Relaxed structures: R-3m RbLaO2(10-14) on P42/mnm SnO2(100)

3 cells of RbLaO2(10-14) on 6 of SnO2(100), with [20-2-1] along [01-2]; the film is strained by +4.8% and +0.3% in the plane and −1.7% along its normal. The learned potential PET-MAD placed the film on the substrate, for up to three pairs of terminations. DFT then relaxed up to 6 Å on each side of the interface, with the rest of the substrate held and the rest of the film rigid, and the same atoms of each slab alone.

The interface (21 La, 138 O, 21 Rb and 48 Sn atoms), relaxed in r2SCAN+rVV10:
228
Lattice="6.4097 4.7519 0 -6.4097 9.5039 0 0 0 51.2" pbc="T T F"
O -0.001 1.725 6.796
O -3.206 6.477 6.796
O -0.001 6.477 6.796
O 3.204 6.477 6.796
O -3.206 11.229 6.796
O -0.001 11.229 6.796
Sn 1.601 2.321 7.83
Sn -1.603 7.073 7.83
Sn 1.601 7.073 7.83
Sn 4.806 7.073 7.83
Sn -1.603 11.825 7.83
Sn 1.601 11.825 7.83
O 0 3.425 8.689
O 3.205 3.425 8.689
O -3.205 8.177 8.689
O 0 8.177 8.689
O 3.205 8.177 8.689
O 0 12.929 8.689
O -1.604 5.725 9.347
O 1.601 5.725 9.347
O 4.806 5.725 9.347
O -4.809 10.477 9.347
O -1.604 10.477 9.347
O 1.601 10.477 9.347
Sn -0.001 0.005 10.232
Sn -3.206 4.757 10.232
Sn -0.001 4.757 10.232
Sn 3.203 4.757 10.232
Sn -3.206 9.509 10.232
Sn -0.001 9.509 10.232
O -1.604 3.822 11.139
O 1.601 3.822 11.139
O 4.806 3.822 11.139
O -4.809 8.574 11.139
O -1.604 8.574 11.139
O 1.601 8.574 11.139
O 0 1.451 11.691
O -3.205 6.203 11.691
O 0 6.203 11.691
O 3.205 6.203 11.691
O -3.205 10.955 11.691
O 0 10.955 11.691
Sn -1.602 2.376 12.604
Sn 1.602 2.376 12.604
Sn -4.807 7.128 12.604
Sn -1.602 7.128 12.604
Sn 1.602 7.128 12.604
Sn -1.602 11.88 12.604
O 0 3.3 13.527
O 3.205 3.3 13.527
O -3.205 8.052 13.527
O 0 8.052 13.527
O 3.205 8.052 13.527
O 0 12.803 13.527
O -1.602 5.676 14.056
O 1.602 5.676 14.056
O 4.807 5.676 14.056
O -4.807 10.427 14.056
O -1.602 10.427 14.056
O 1.602 10.427 14.056
Sn 0 0 14.98
Sn -3.205 4.752 14.98
Sn 0 4.752 14.98
Sn 3.205 4.752 14.98
Sn -3.205 9.504 14.98
Sn 0 9.504 14.98
O -1.602 3.828 15.903
O 1.602 3.828 15.903
O 4.807 3.828 15.903
O -4.807 8.58 15.903
O -1.602 8.58 15.903
O 1.602 8.58 15.903
O 0 1.452 16.432
O -3.205 6.204 16.432
O 0 6.204 16.432
O 3.205 6.204 16.432
O -3.205 10.956 16.432
O 0 10.956 16.432
Sn -1.602 2.376 17.356
Sn 1.602 2.376 17.356
Sn -4.807 7.128 17.356
Sn -1.602 7.128 17.356
Sn 1.602 7.128 17.356
Sn -1.602 11.88 17.356
O 0 3.3 18.279
O 3.205 3.3 18.279
O -3.205 8.052 18.279
O 0 8.052 18.279
O 3.205 8.052 18.279
O 0 12.803 18.279
O -1.602 5.676 18.808
O 1.602 5.676 18.808
O 4.807 5.676 18.808
O -4.807 10.427 18.808
O -1.602 10.427 18.808
O 1.602 10.427 18.808
Sn 0 0 19.732
Sn -3.205 4.752 19.732
Sn 0 4.752 19.732
Sn 3.205 4.752 19.732
Sn -3.205 9.504 19.732
Sn 0 9.504 19.732
O 1.599 3.826 20.65
O -1.605 3.831 20.661
O 4.809 3.831 20.654
O -4.806 8.584 20.662
O -1.605 8.579 20.666
O 1.603 8.58 20.656
O -0.014 1.436 21.208
O -3.204 6.194 21.212
O -0.01 6.185 21.214
O 3.209 6.188 21.212
O -3.205 10.949 21.189
O 0.006 10.942 21.209
Sn -1.605 2.385 22.114
Sn 1.597 2.366 22.089
Sn -4.803 7.133 22.112
Sn -1.609 7.123 22.124
Sn 1.598 7.129 22.097
Sn -1.603 11.887 22.092
O 0.007 3.337 23.018
O 3.188 3.34 22.982
O -0.007 8.086 23.014
O 3.198 8.088 23.022
O 0.007 12.843 23.014
O -3.207 8.084 23.057
O 1.602 5.791 23.637
O -4.814 10.528 23.633
O -1.619 10.551 23.626
O -1.618 5.792 23.704
O 4.802 5.821 23.696
O 1.618 10.557 23.671
Sn 0.004 4.709 24.5
Sn 3.203 4.686 24.474
Sn -3.212 9.476 24.523
Sn -0.005 9.491 24.462
Sn -0.024 14.2 24.511
Sn 3.197 9.398 24.555
O 4.78 3.932 25.464
O -1.571 4.032 25.578
O 1.609 4.171 25.606
O 1.551 8.833 25.566
O -1.589 8.95 25.606
O -4.828 8.994 25.662
Rb -2.152 11.782 27.891
Rb 2.15 5.508 28.14
Rb -0.005 8.617 28.088
O 5.151 5.627 28.203
La -1.117 3.246 28.254
O 3.057 8.742 28.338
La -5.433 9.491 28.335
O 0.847 11.837 28.308
La -3.305 6.374 28.369
O -0.853 5.765 28.518
O 1.285 2.498 28.551
O -3.065 8.869 28.57
O -0.909 3.385 30.63
O -3.073 6.519 30.652
O -5.213 9.682 30.68
La 1.459 2.679 30.874
Rb 4.631 5.005 30.887
La -0.662 5.854 30.883
Rb 2.523 8.178 30.938
La -2.811 9.041 30.894
Rb 0.34 11.331 30.938
O 1.684 5.171 31.127
O -0.463 8.332 31.142
O -2.595 11.5 31.139
O 1.617 2.807 33.335
O -0.519 5.975 33.335
O -2.656 9.143 33.335
Rb -1.35 2.918 33.555
La 1.85 5.301 33.555
Rb -3.486 6.086 33.555
La -0.287 8.469 33.555
Rb -5.623 9.254 33.555
La -2.423 11.637 33.555
O 4.223 4.625 33.772
O 2.086 7.793 33.772
O -0.05 10.961 33.772
O 2.014 5.478 35.977
O -0.122 8.646 35.977
O -2.259 11.814 35.977
Rb 1.184 2.421 36.197
La 4.384 4.803 36.198
Rb -0.952 5.589 36.197
La 2.247 7.971 36.198
Rb -3.089 8.757 36.197
La 0.11 11.139 36.198
O 4.62 7.296 36.414
O 2.483 10.464 36.414
O 0.347 13.632 36.414
O 4.548 4.981 38.62
O 2.412 8.148 38.62
O 0.275 11.316 38.62
La -1.629 2.722 38.84
Rb 1.581 5.091 38.84
La -3.765 5.89 38.84
Rb -0.555 8.259 38.84
La -5.902 9.058 38.84
Rb -2.692 11.427 38.84
O 0.744 2.046 39.057
O -1.392 5.215 39.057
O -3.529 8.383 39.057
O -1.463 2.845 41.274
O -3.6 6.013 41.274
O -5.736 9.181 41.274
Rb 4.154 4.587 41.448
Rb 2.018 7.755 41.448
Rb -0.119 10.923 41.448
La 0.886 2.151 41.516
La -1.25 5.319 41.516
La -3.387 8.487 41.516
O 1.157 4.648 41.716
O -0.979 7.816 41.716
O -3.116 10.984 41.716
O 1.09 2.295 43.856
O -1.046 5.463 43.856
O -3.183 8.631 43.856
La 1.409 4.833 44.011
La -0.727 8.001 44.011
La -2.864 11.169 44.011
O 3.65 4.044 44.118
O 1.513 7.212 44.118
O -0.623 10.38 44.118
Rb 4.526 7.286 44.305
Rb 2.389 10.454 44.305
Rb 0.253 13.622 44.305

The strained slab of R-3m RbLaO2(10-14) alone (21 La, 42 O and 21 Rb atoms), relaxed in r2SCAN+rVV10:
84
Lattice="6.4097 4.7519 0 -6.4097 9.5039 0 0 0 30.24" pbc="T T F"
Rb 2.05 5.39 7.056
Rb -0.085 8.56 7.058
Rb -2.222 11.726 7.057
O 5.049 5.505 7.188
O 2.912 8.673 7.188
O 0.776 11.841 7.189
La -1.253 3.129 7.299
La -3.389 6.298 7.298
La -5.526 9.465 7.298
O 1.185 2.492 7.444
O -0.951 5.66 7.444
O -3.087 8.829 7.444
O -1.014 3.299 9.588
O -3.15 6.467 9.587
O -5.288 9.634 9.588
La 1.394 2.637 9.805
La -0.741 5.805 9.805
La -2.878 8.974 9.805
Rb 4.56 4.952 9.861
Rb 2.424 8.127 9.863
Rb 0.288 11.298 9.864
O 1.605 5.11 10.027
O -0.531 8.279 10.027
O -2.669 11.447 10.027
O 1.545 2.75 12.256
O -0.592 5.918 12.256
O -2.728 9.086 12.256
Rb -1.422 2.861 12.476
La 1.777 5.243 12.476
Rb -3.559 6.029 12.476
La -0.359 8.411 12.476
Rb -5.695 9.197 12.476
La -2.496 11.579 12.476
O 4.15 4.568 12.693
O 2.014 7.736 12.693
O -0.123 10.904 12.693
O 1.942 5.42 14.899
O -0.195 8.588 14.899
O -2.331 11.756 14.899
Rb 1.112 2.363 15.119
La 4.311 4.746 15.119
Rb -1.025 5.531 15.119
La 2.175 7.914 15.119
Rb -3.161 8.699 15.119
La 0.038 11.082 15.119
O 4.548 7.238 15.336
O 2.411 10.406 15.336
O 0.275 13.574 15.336
O 4.476 4.923 17.541
O 2.339 8.091 17.541
O 0.203 11.259 17.541
La -1.701 2.665 17.762
Rb 1.509 5.034 17.761
La -3.838 5.833 17.762
Rb -0.627 8.202 17.761
La -5.974 9.001 17.762
Rb -2.764 11.37 17.761
O 0.672 1.989 17.978
O -1.465 5.157 17.978
O -3.601 8.325 17.978
O -1.536 2.788 20.196
O -3.672 5.956 20.196
O -5.809 9.124 20.196
La 0.814 2.094 20.438
Rb 4.082 4.529 20.369
La -1.323 5.262 20.438
Rb 1.945 7.697 20.369
La -3.459 8.43 20.438
Rb -0.191 10.865 20.369
O 1.085 4.591 20.637
O -1.052 7.759 20.637
O -3.188 10.927 20.637
O 1.018 2.237 22.778
O -1.118 5.405 22.778
O -3.255 8.573 22.778
La 1.337 4.776 22.933
La -0.8 7.944 22.933
La -2.936 11.112 22.933
O 3.578 3.986 23.04
O 1.441 7.154 23.04
O -0.696 10.322 23.04
Rb 4.454 7.228 23.226
Rb 2.317 10.396 23.226
Rb 0.181 13.564 23.226
